Relaxed point defects in Co24Pt5 (I-43m)

Each is one defect in a periodic cell, named by the atoms that it adds and removes. Nearby atoms may have rearranged, and its site needn't be the most stable one. Unless it was free, the lattice is the bulk crystal's, which may come from another functional.

One interstitial H atom (Co48HPt10, net moment 92.1 μB), relaxed in r2SCAN with the lattice free:
59
Lattice="8.7726 -0.0077 0 0 0 8.771 -8.765 -8.765 8.771" pbc="T T T"
Co -0.807 -0.808 2.433
Co 5.631 -0.257 3.11
Co 3.6 -1.915 3.552
H 0.002 0.001 3.89
Co 1.297 -1.294 4.116
Co -1.262 -1.263 4.619
Co -1.904 -3.581 5.159
Co 5.192 -1.913 5.159
Co 0.261 -3.14 5.607
Co 3.142 -0.259 5.607
Pt 2.763 -2.76 5.985
Co 0.806 -0.804 6.279
Co -5.181 -5.182 6.833
Co -3.58 -3.581 6.833
Pt -1.624 -1.625 7.12
Co 1.255 -4.645 7.493
Co -1.244 -4.127 7.493
Co 4.647 -1.253 7.493
Co -0.792 -6.29 7.943
Co 0.803 -2.481 7.943
Co 2.484 -0.801 7.943
Co -3.13 -5.632 8.485
Co 3.141 -3.139 8.485
Pt 0.002 0.001 8.746
Co -5.628 -5.628 8.998
Co -3.134 -3.135 8.998
Co -6.285 -7.967 9.544
Co 0.807 -6.293 9.544
Co -0.796 -2.478 9.544
Co 6.295 -0.804 9.544
Co -4.122 -7.518 9.988
Co -1.244 -4.64 9.988
Co 1.255 -4.131 9.988
Co 4.133 -1.253 9.988
Pt -1.626 -7.137 10.364
Pt 1.636 -1.634 10.364
Co -3.581 -5.182 10.649
Co 3.592 -3.589 10.649
Co -7.954 -7.955 11.204
Pt -6.011 -6.012 11.499
Pt -2.751 -2.752 11.499
Co -5.62 -8.514 11.881
Co 0.259 -5.628 11.881
Co -0.248 -3.143 11.881
Co -3.589 -6.856 12.323
Co -1.907 -5.174 12.323
Co 1.918 -3.598 12.323
Co -1.286 -7.477 12.887
Pt -4.381 -4.382 13.127
Co -7.5 -7.501 13.39
Co -5.181 -6.858 13.93
Co 1.915 -5.19 13.93
Co -3.131 -8.512 14.378
Co -0.25 -5.631 14.378
Pt -2.752 -6.011 14.756
Co -0.795 -7.967 15.05
Pt -7.137 -7.138 15.891
Co -4.636 -7.518 16.264
Co -2.473 -7.97 16.714

One interstitial O atom (Co72OPt15, net moment 140.7 μB), relaxed in r2SCAN with the lattice free:
88
Lattice="0.0144 -8.7871 0 -13.1823 -4.3719 -4.399 -26.3501 -17.531 -17.5962" pbc="T T T"
Co -34.319 -27.109 -20.081
Co -35.922 -25.505 -20.077
Pt -33.494 -24.677 -19.236
Co -30.475 -27.547 -18.863
Co -31.005 -25.048 -18.839
Co -33.87 -22.174 -18.841
Co -32.641 -27.107 -18.404
Co -28.84 -25.501 -18.39
Co -31.987 -20.661 -17.856
Co -29.488 -23.16 -17.847
Co -31.983 -23.167 -17.339
Co -29.496 -20.68 -17.346
Co -25.531 -23.806 -16.829
Co -27.153 -20.047 -16.829
Co -28.87 -18.336 -16.83
Co -27.596 -22.192 -16.339
Co -25.088 -21.661 -16.339
Co -31.019 -18.776 -16.349
Co -30.498 -16.277 -16.336
Pt -27.984 -24.68 -15.962
Pt -24.7 -19.173 -15.962
Co -29.944 -22.721 -15.678
Co -27.202 -18.378 -15.254
Co -25.496 -16.688 -15.254
Pt -23.57 -23.572 -14.848
Co -26.08 -23.146 -14.458
Co -26.604 -20.707 -14.458
Co -23.154 -17.285 -14.465
Co -24.419 -21.148 -14.004
Co -22.723 -19.462 -14.002
Co -21.143 -15.631 -14.006
O -26.349 -17.533 -13.674
Co -24.964 -18.912 -13.367
Pt -21.954 -13.159 -13.202
Co -25.02 -16.215 -12.96
Co -21.139 -19.463 -12.387
Co -22.749 -15.641 -12.405
Co -24.444 -13.953 -12.398
Co -19.48 -12.356 -12.392
Co -23.16 -17.812 -11.921
Co -20.692 -17.292 -11.949
Pt -20.328 -14.787 -11.563
Pt -23.574 -11.536 -11.546
Co -18.365 -16.744 -11.283
Co -21.155 -12.359 -10.714
Pt -19.19 -19.176 -10.438
Pt -15.932 -15.909 -10.449
Co -16.362 -13.409 -10.066
Co -18.829 -12.892 -10.043
Co -15.083 -18.333 -9.605
Co -20.043 -16.746 -9.605
Co -18.374 -15.063 -9.607
Co -16.793 -11.232 -9.603
Co -14.553 -11.782 -8.968
Pt -17.562 -17.535 -8.803
Co -14.496 -14.479 -8.561
Co -15.072 -16.741 -7.999
Co -16.767 -15.053 -8.006
Co -18.377 -11.231 -7.988
Co -16.356 -12.883 -7.522
Co -13.439 -9.987 -7.523
Co -12.909 -7.548 -7.523
Pt -15.957 -10.371 -7.147
Co -12.339 -13.988 -6.809
Co -13.995 -12.335 -6.809
Co -9.574 -9.593 -6.324
Pt -14.797 -14.778 -6.038
Pt -11.537 -11.544 -6.038
Co -9.027 -11.934 -5.666
Co -11.916 -9.042 -5.656
Co -14.432 -8.493 -5.656
Co -8.512 -5.647 -5.642
Co -13.98 -10.656 -5.192
Co -12.368 -6.879 -5.192
Co -10.676 -5.193 -5.192
Co -7.529 -10.033 -4.659
Co -10.029 -7.535 -4.65
Pt -13.167 -13.161 -4.409
Co -10.02 -10.015 -4.149
Co -7.533 -7.527 -4.142
Co -10.646 -12.358 -3.633
Co -6.869 -5.18 -3.594
Co -8.498 -11.918 -3.152
Co -5.642 -9.031 -3.151
Co -9.033 -5.63 -3.139
Pt -6.006 -11.535 -2.765
Co -5.193 -5.176 -1.916
Co -3.592 -3.57 -1.924

One interstitial N atom (Co72NPt15, net moment 140.1 μB), relaxed in r2SCAN with the lattice free:
88
Lattice="0.0078 -8.7829 0 -13.1812 -4.3797 -4.3925 -26.3545 -17.5424 -17.5699" pbc="T T T"
Co -34.327 -27.122 -20.05
Co -35.932 -25.518 -20.052
Pt -33.499 -24.691 -19.209
Co -30.484 -27.558 -18.831
Co -31.007 -25.061 -18.818
Co -33.879 -22.187 -18.819
Co -32.65 -27.122 -18.376
Co -28.843 -25.516 -18.369
Co -29.492 -23.172 -17.829
Co -31.988 -20.678 -17.83
Co -31.99 -23.182 -17.318
Co -29.495 -20.683 -17.318
Co -25.547 -23.831 -16.787
Co -27.152 -20.041 -16.787
Co -28.857 -18.343 -16.788
Co -27.605 -22.193 -16.319
Co -25.094 -21.679 -16.319
Co -31.013 -18.794 -16.324
Co -30.502 -16.292 -16.318
Pt -27.998 -24.683 -15.958
Pt -24.702 -19.189 -15.958
Co -29.949 -22.733 -15.66
Co -27.187 -18.369 -15.17
Co -25.52 -16.719 -15.17
Pt -23.588 -14.796 -14.82
Co -26.089 -23.154 -14.433
Co -26.61 -20.717 -14.433
Co -23.165 -17.295 -14.438
Co -24.428 -21.153 -13.987
Co -22.736 -19.47 -13.987
Co -21.149 -15.638 -13.983
N -26.354 -17.544 -13.557
Co -25.008 -18.884 -13.384
Pt -21.959 -13.166 -13.184
Co -25.047 -16.245 -12.932
Co -21.147 -19.467 -12.376
Co -22.752 -15.645 -12.38
Co -24.447 -13.958 -12.377
Co -19.485 -12.363 -12.376
Co -23.173 -17.813 -11.918
Co -20.702 -17.296 -11.931
Pt -20.328 -14.793 -11.546
Pt -23.581 -11.537 -11.545
Co -18.372 -16.75 -11.265
Co -21.161 -12.366 -10.701
Pt -19.2 -19.181 -10.424
Pt -15.938 -15.914 -10.428
Co -16.361 -13.415 -10.046
Co -18.828 -12.902 -10.034
Co -15.09 -18.339 -9.594
Co -20.049 -16.75 -9.591
Co -18.377 -15.071 -9.59
Co -16.79 -11.24 -9.595
Co -14.518 -11.825 -8.991
Pt -17.567 -17.543 -8.791
Co -14.479 -14.464 -8.539
Co -15.079 -16.751 -7.985
Co -16.774 -15.064 -7.987
Co -18.379 -11.243 -7.983
Co -16.353 -12.896 -7.525
Co -13.439 -9.996 -7.526
Co -12.913 -7.551 -7.526
Pt -15.952 -10.389 -7.152
Co -12.351 -13.984 -6.818
Co -13.994 -12.345 -6.818
Co -9.58 -9.591 -6.312
Pt -11.539 -11.541 -6.018
Pt -14.813 -6.005 -6.018
Co -9.034 -11.934 -5.653
Co -11.92 -9.042 -5.645
Co -14.433 -8.504 -5.645
Co -8.519 -5.649 -5.641
Co -13.979 -10.669 -5.192
Co -12.373 -6.878 -5.192
Co -10.683 -5.193 -5.191
Co -7.538 -10.031 -4.653
Co -10.034 -7.537 -4.652
Pt -13.172 -13.165 -4.399
Co -10.031 -10.026 -4.14
Co -7.536 -7.527 -4.14
Co -10.669 -12.366 -3.61
Co -6.868 -5.183 -3.591
Co -8.512 -11.915 -3.147
Co -5.643 -9.033 -3.146
Co -9.032 -5.634 -3.141
Pt -6.017 -11.537 -2.762
Co -5.192 -5.181 -1.917
Co -3.591 -3.576 -1.92

One interstitial B atom (BCo72Pt15, net moment 138.6 μB), relaxed in r2SCAN with the lattice free:
88
Lattice="0 0 -8.759 -13.1985 4.3963 -4.3795 -26.3971 17.5852 -17.5179" pbc="T T T"
Co -35.953 20.056 -27.105
Co -28.875 16.788 -25.473
Co -32.708 18.388 -25.487
Co -34.375 20.068 -25.489
Co -30.541 18.834 -25.05
Co -27.203 16.779 -23.793
Co -29.58 17.333 -23.153
Co -32.052 17.847 -23.152
Co -25.022 16.224 -22.167
B -26.396 17.583 -21.905
Co -33.95 18.83 -21.653
Co -27.771 16.224 -21.642
Co -24.473 12.414 -21.086
Co -30.038 15.66 -21.083
Co -26.135 14.41 -20.66
Co -32.052 17.319 -20.657
Co -29.58 17.833 -20.656
Pt -20.348 11.562 -20.27
Pt -23.621 14.83 -20.28
Co -25.589 16.779 -20.017
Co -22.792 12.391 -19.424
Co -21.192 13.992 -19.439
Pt -33.547 19.208 -19.16
Pt -15.973 10.434 -19.15
Pt -28.039 15.94 -19.127
Co -25.137 12.934 -18.762
Co -30.541 16.332 -18.76
Co -31.049 18.836 -18.775
Co -18.417 11.276 -18.32
Co -25.6 15.107 -18.336
Co -28.875 18.378 -18.337
Co -20.752 11.939 -17.777
Co -23.255 14.445 -17.785
Pt -26.396 17.583 -17.525
Co -23.255 11.929 -17.265
Co -15.121 9.563 -16.706
Co -27.192 15.107 -16.714
Co -13.458 7.567 -16.28
Co -25.137 13.439 -16.288
Co -31.049 16.33 -16.276
Pt -19.246 10.416 -15.89
Pt -24.753 15.94 -15.923
Co -21.192 12.381 -15.611
Co -22.792 13.983 -15.626
Co -18.402 7.985 -15.06
Co -16.802 9.587 -15.045
Pt -23.621 11.543 -14.77
Pt -11.555 6.038 -14.748
Co -9.053 5.645 -14.38
Co -14.457 9.043 -14.383
Co -26.657 14.41 -14.391
Co -13.994 6.87 -13.957
Co -24.473 13.959 -13.965
Co -21.177 10.702 -13.941
Co -19.509 12.382 -13.943
Co -16.339 7.533 -13.406
Co -18.842 10.038 -13.398
Pt -21.99 13.187 -13.146
Co -16.339 10.048 -12.886
Co -10.719 5.189 -12.334
Co -12.402 6.87 -12.335
Co -8.545 5.647 -11.896
Co -14.457 8.538 -11.909
Pt -14.841 6.038 -11.544
Co -16.802 7.994 -11.247
Co -18.402 9.596 -11.232
Co -12.391 5.198 -10.654
Co -7.542 4.13 -10.014
Co -10.014 4.644 -10.015
Co -12.937 7.567 -10.011
Co -15.121 8.018 -9.585
Co -20.085 9.595 -9.564
Co -14.572 5.754 -9.029
Pt -17.604 8.791 -8.766
Co -5.643 3.147 -8.514
Co -11.823 5.754 -8.504
Co -9.556 6.318 -7.945
Co -10.014 4.144 -7.518
Co -7.542 4.658 -7.519
Pt -15.973 7.147 -7.142
Co -14.004 5.198 -6.878
Pt -6.047 2.769 -6.022
Co -8.545 3.141 -5.636
Co -3.641 1.921 -5.208
Co -10.719 3.599 -5.198
Co -5.219 1.909 -3.592
Co -6.886 3.59 -3.589
Co -9.053 3.143 -3.152

One interstitial C atom (CCo72Pt15, net moment 138.7 μB), relaxed in r2SCAN with the lattice free:
88
Lattice="0 0 -8.7641 13.1855 4.3921 4.3821 -26.3701 -17.5711 -17.5283" pbc="T T T"
Co -21.16 -15.662 -22.715
Co -22.748 -15.658 -21.104
Co -15.665 -13.978 -21.11
Co -17.836 -14.434 -20.669
Pt -20.333 -14.808 -20.284
Co -12.375 -12.376 -19.445
Pt -10.415 -10.428 -19.16
Co -16.37 -13.435 -18.788
Co -18.836 -12.92 -18.783
Co -16.806 -11.265 -18.35
Co -20.73 -14.43 -17.788
Co -14.518 -11.853 -17.792
Co -11.85 -11.854 -17.278
Co -11.267 -9.571 -16.724
Co -18.837 -13.44 -16.288
Co -16.37 -12.926 -16.284
Co -13.446 -10.004 -16.288
Co -13.992 -12.376 -15.626
Co -9.586 -9.588 -15.057
Co -7.987 -7.986 -15.066
Pt -11.542 -11.54 -14.756
Co -17.326 -14.429 -14.395
Co -17.836 -11.927 -14.402
Co -11.926 -9.042 -14.394
Co -19.491 -13.982 -13.953
Co -15.665 -12.383 -13.962
Co -13.98 -10.702 -13.962
Co -10.046 -7.535 -13.414
Co -10.045 -10.042 -12.894
Co -7.544 -7.538 -12.901
Co -5.207 -6.876 -12.356
Co -6.877 -5.196 -12.353
Co -12.388 -10.703 -12.346
Co -1.916 -3.612 -12.342
Co -17.326 -11.931 -11.913
Co -11.926 -8.534 -11.913
Co 0.263 -3.179 -11.906
Pt -14.826 -11.539 -11.551
Pt -2.768 -6.035 -11.529
Co -7.987 -9.591 -11.24
Co -9.587 -7.988 -11.249
Co -5.196 -5.198 -10.684
Co -3.596 -3.595 -10.675
Pt -7.148 -7.16 -10.405
Pt -1.641 -1.643 -10.374
Co -12.922 -10.005 -10.019
Co -1.257 -4.141 -10.012
Co -11.267 -8.005 -9.583
Co 0.797 -2.481 -9.58
Co -3.137 -5.648 -9.031
Pt -8.785 -8.788 -8.771
Co -5.638 -5.645 -8.519
Co -3.138 -3.141 -8.512
Co -6.306 -7.987 -7.971
Co -7.976 -6.307 -7.974
Co -0.795 -2.48 -7.963
Co 2.482 0.795 -7.964
Co -1.257 -4.649 -7.531
Co 4.144 -1.252 -7.531
Pt 1.643 -1.644 -7.169
Pt -10.415 -7.148 -7.147
Pt 7.15 1.625 -7.138
Co -3.596 -5.195 -6.867
Co -5.196 -3.592 -6.858
Co -0.808 -0.807 -6.299
Pt -6.035 -6.023 -6.023
Pt -2.768 -2.755 -6.014
Co -0.261 -3.179 -5.637
Co 5.653 -0.263 -5.637
Co 3.187 0.252 -5.641
Co -1.915 -5.178 -5.201
Co 3.623 -1.918 -5.204
Co 1.335 -1.33 -4.646
Co 7.547 1.247 -4.642
Pt -4.398 -4.395 -4.389
C 0.001 -0.002 -4.393
Co -1.333 -1.329 -4.132
Co 3.187 -0.257 -3.138
Co 5.654 0.257 -3.141
Co 0.809 -0.807 -2.48
Co 4.653 -1.256 -1.255
Co 4.143 1.246 -1.249
Co 2.482 -0.8 -0.816
Co 6.308 0.799 -0.807
Co 7.978 2.478 -0.804
Pt 0.001 -0.002 -0.007
Co 9.565 2.475 0.807
Co 4.653 1.25 1.241

One interstitial S atom (Co72Pt15S, net moment 139.3 μB), relaxed in r2SCAN with the lattice free:
88
Lattice="0 0 -8.7842 -13.2476 4.4076 -4.3921 -26.4952 17.6304 -17.5684" pbc="T T T"
Co -31.172 18.891 -27.607
Co -36.049 20.098 -27.192
Co -32.823 18.433 -25.56
Co -34.489 20.12 -25.56
Co -30.653 18.87 -25.113
Co -27.343 16.791 -23.939
Co -29.726 17.373 -23.235
Co -32.176 17.894 -23.213
Co -24.993 16.16 -22.186
S -26.494 17.628 -21.968
Co -27.996 16.16 -21.75
Co -34.082 18.877 -21.712
Co -24.551 12.47 -21.134
Co -30.187 15.69 -21.136
Co -26.219 14.421 -20.717
Co -32.176 17.363 -20.722
Co -29.726 17.884 -20.7
Pt -20.415 11.593 -20.326
Pt -23.675 14.854 -20.31
Co -25.646 16.791 -19.997
Co -22.859 12.42 -19.478
Co -21.256 14.024 -19.496
Pt -28.142 15.987 -19.19
Pt -33.662 19.256 -19.218
Co -25.229 12.957 -18.823
Co -30.653 16.387 -18.822
Co -18.499 11.305 -18.375
Co -25.692 15.123 -18.371
Co -29.002 18.433 -18.37
Co -20.834 11.972 -17.831
Co -23.344 14.48 -17.823
Pt -26.494 17.628 -17.576
Co -23.344 11.961 -17.329
Co -27.297 15.123 -16.78
Co -29.002 16.824 -16.782
Co -15.19 9.563 -16.742
Co -13.522 7.613 -16.325
Co -25.229 13.485 -16.328
Co -31.172 16.366 -16.329
Pt -24.846 15.987 -15.962
Pt -16.066 7.18 -15.918
Pt -19.326 10.441 -15.933
Co -21.256 12.417 -15.656
Co -22.859 14.022 -15.673
Co -18.485 8.009 -15.104
Co -16.882 9.614 -15.086
Pt -11.599 6.047 -14.798
Pt -23.675 11.588 -14.841
Co -14.512 9.077 -14.431
Co -26.77 14.421 -14.434
Co -14.049 6.911 -13.979
Co -21.242 10.729 -13.983
Co -19.575 12.416 -13.984
Co -24.551 13.971 -14.017
Co -16.397 7.554 -13.431
Co -18.907 10.062 -13.439
Pt -22.057 13.221 -13.184
Co -16.397 10.072 -12.937
Co -10.739 5.21 -12.39
Co -12.445 6.911 -12.388
Co -8.569 5.668 -11.937
Co -14.512 8.549 -11.936
Pt -14.895 6.047 -11.569
Co -16.882 8.012 -11.281
Co -18.485 9.617 -11.264
Co -12.398 5.243 -10.762
Pt -16.066 10.446 -10.449
Co -10.015 4.661 -10.059
Co -7.565 4.14 -10.037
Co -12.971 7.613 -10.042
Co -15.19 8.063 -9.625
Co -20.166 9.618 -9.592
Co -14.748 5.873 -9.009
Pt -17.684 8.813 -8.792
Co -11.745 5.873 -8.574
Co -5.659 3.157 -8.536
Co -9.554 6.344 -7.96
Co -10.015 4.15 -7.524
Co -7.565 4.671 -7.546
Co -14.095 5.243 -6.821
Pt -6.079 2.778 -6.042
Co -8.569 3.143 -5.646
Co -9.088 5.647 -5.646
Co -3.692 1.936 -5.231
Co -10.739 3.601 -5.193
Co -5.252 1.914 -3.6
Co -6.918 3.601 -3.599
Co -9.088 3.164 -3.153

One interstitial F atom (Co72FPt15, net moment 140.2 μB), relaxed in r2SCAN with the lattice free:
88
Lattice="-0.0108 -8.7893 0 -13.2388 4.3785 -4.3989 -26.4669 17.5463 -17.5957" pbc="T T T"
Co -34.472 16.744 -20.071
Co -36.096 18.335 -20.064
Pt -33.666 10.384 -19.226
Co -34.051 12.886 -18.837
Co -30.623 16.285 -18.847
Co -31.156 18.784 -18.849
Co -32.795 16.735 -18.388
Co -28.997 18.308 -18.406
Co -32.177 14.378 -17.853
Co -29.732 11.829 -17.83
Co -32.179 11.892 -17.333
Co -29.757 14.426 -17.278
Co -25.68 11.267 -16.842
Co -27.259 15.048 -16.842
Co -28.955 16.717 -16.798
Co -31.159 7.531 -16.346
Co -30.644 10.004 -16.321
Co -27.73 12.887 -16.303
Co -25.209 13.428 -16.303
Pt -28.133 10.381 -15.98
Pt -24.806 15.934 -15.98
Co -30.082 12.359 -15.666
Co -27.269 7.947 -15.141
Co -25.68 9.579 -15.141
Pt -23.7 11.53 -14.827
Co -23.306 9.031 -14.465
Co -26.219 11.908 -14.508
Co -26.719 14.407 -14.508
Co -24.548 5.174 -13.977
Co -22.872 6.855 -13.998
Co -21.249 10.689 -14.011
Co -25.198 7.595 -13.517
Pt -22.048 4.379 -13.193
Co -25.178 9.999 -12.967
Co -19.572 5.181 -12.394
Co -21.266 6.857 -12.394
Co -22.836 10.654 -12.401
Co -24.461 12.315 -12.396
Co -23.311 8.499 -11.95
Co -20.805 9.022 -11.935
Pt -23.706 5.987 -11.551
Pt -20.393 11.518 -11.569
Co -18.467 9.571 -11.273
Co -21.229 5.188 -10.707
Pt -16.01 1.617 -10.428
Pt -19.283 7.142 -10.428
Co -16.405 4.117 -10.066
Co -18.898 4.64 -10.039
Co -20.154 0.791 -9.59
Co -18.461 2.458 -9.612
Co -16.839 6.293 -9.599
Co -15.163 7.974 -9.578
Co -14.512 5.552 -9.118
Pt -17.674 -0.021 -8.794
Co -14.532 3.149 -8.568
Co -15.25 0.833 -7.997
Co -16.875 2.494 -8.002
Co -18.445 6.291 -7.995
Co -12.994 1.474 -7.777
Co -13.478 7.295 -7.777
Co -16.4 4.648 -7.551
Pt -16.015 -1.629 -7.152
Co -12.414 3.608 -6.908
Co -14.058 5.161 -6.908
F -13.241 -0.01 -6.444
Co -9.534 -0.832 -6.315
Pt -11.626 -2.744 -6.05
Pt -14.856 2.723 -6.05
Co -9.087 -3.138 -5.65
Co -8.544 3.153 -5.652
Co -11.569 -0.243 -5.439
Co -14.162 -1.998 -5.18
Co -12.321 1.978 -5.18
Co -10.703 3.629 -5.21
Co -7.534 -1.231 -4.656
Co -9.979 1.318 -4.633
Pt -13.236 4.384 -4.422
Co -9.953 -1.279 -4.082
Co -7.531 1.256 -4.137
Co -6.911 -5.201 -3.596
Co -10.756 -3.57 -3.601
Co -9.077 -5.646 -3.125
Co -8.562 -3.173 -3.15
Co -5.667 -0.254 -3.137
Pt -6.079 -2.749 -2.772
Co -5.254 -5.208 -1.909
Co -3.71 -3.567 -1.916
Co -1.675 -4.156 -1.041

One interstitial Fe atom (Co72FePt15, net moment 142.9 μB), relaxed in r2SCAN with the lattice free:
88
Lattice="-0.0344 -0.0308 -8.7895 -13.2459 4.3123 4.3591 -26.388 17.4572 17.5384" pbc="T T T"
Co -3.634 1.896 -5.29
Co -5.239 1.881 -3.682
Co -6.939 3.557 -3.642
Co -9.162 3.09 -3.176
Co -8.572 5.541 -3.072
Co -12.739 5.217 -2.026
Co -10.742 4.339 -1.706
Co -7.149 4.145 -1.348
Co -9.069 4.609 -0.485
Co -14.532 5.522 -0.41
Co -11.968 5.536 0.147
Co -5.595 3.144 0.205
Co -13.472 7.423 1.154
Co -7.466 4.653 1.291
Co -10.162 4.056 1.377
Pt -15.968 7.031 1.472
Co -14.079 5.077 1.765
Co -18.297 7.818 2.338
Co -16.794 9.493 2.353
Pt -11.625 5.947 2.643
Pt -6.057 2.775 2.698
Pt -23.615 11.239 2.767
Co -14.483 8.949 3.028
Co -8.578 3.106 3.114
Fe -9.103 5.571 3.193
Co -14.075 6.755 3.457
Co -21.041 10.742 3.569
Co -16.386 7.474 3.992
Co -18.767 9.986 4.03
Co -16.36 9.955 4.537
Co -10.784 5.213 5.019
Co -12.494 6.814 5.068
Co -24.54 12.214 5.119
Co -22.77 10.68 5.27
Co -14.441 8.418 5.517
Pt -14.989 5.943 5.849
Pt -20.358 11.517 5.994
Co -16.816 7.917 6.183
Co -18.427 9.522 6.217
Co -21.227 13.921 6.804
Co -22.861 12.343 6.883
Pt -15.985 10.347 7.038
Co -12.882 7.505 7.521
Co -25.249 12.738 7.451
Co -15.119 7.893 7.841
Co -25.673 14.912 7.834
Co -20.116 9.538 7.936
Co -18.405 11.207 7.887
Co -20.758 11.857 8.485
Co -23.29 14.278 8.453
Pt -17.609 8.709 8.669
Co -23.275 11.783 9.034
Co -27.299 14.911 9.422
Co -28.951 16.607 9.435
Co -15.1 9.508 9.453
Co -31.116 16.19 9.901
Co -25.135 13.188 9.982
Pt -24.912 15.627 10.233
Pt -19.219 10.367 10.311
Co -21.197 12.295 10.644
Co -22.813 13.85 10.623
Co -27.291 16.597 11.111
Co -26.735 14.229 11.771
Co -29.604 17.169 11.807
Co -32.096 17.696 11.796
Co -19.41 12.423 12.306
Co -24.541 13.8 12.291
Co -37.21 20.89 12.336
Co -25.301 16.105 12.786
Pt -21.995 13.109 13.126
Co -27.714 16.168 13.294
Co -34.003 18.677 13.336
Co -30.029 15.509 13.83
Co -26.179 14.26 14.291
Co -32.115 17.18 14.298
Co -29.608 17.691 14.3
Pt -23.669 14.688 14.727
Co -25.6 16.629 14.978
Pt -28.051 15.8 15.792
Pt -33.629 19.078 15.833
Co -30.538 16.178 16.165
Co -31.092 18.671 16.223
Co -28.906 18.237 16.614
Co -36.146 19.8 16.652
Pt -26.416 17.442 17.449
Co -34.467 19.972 18.25
Co -32.781 18.306 18.274
Co -30.597 18.704 18.713
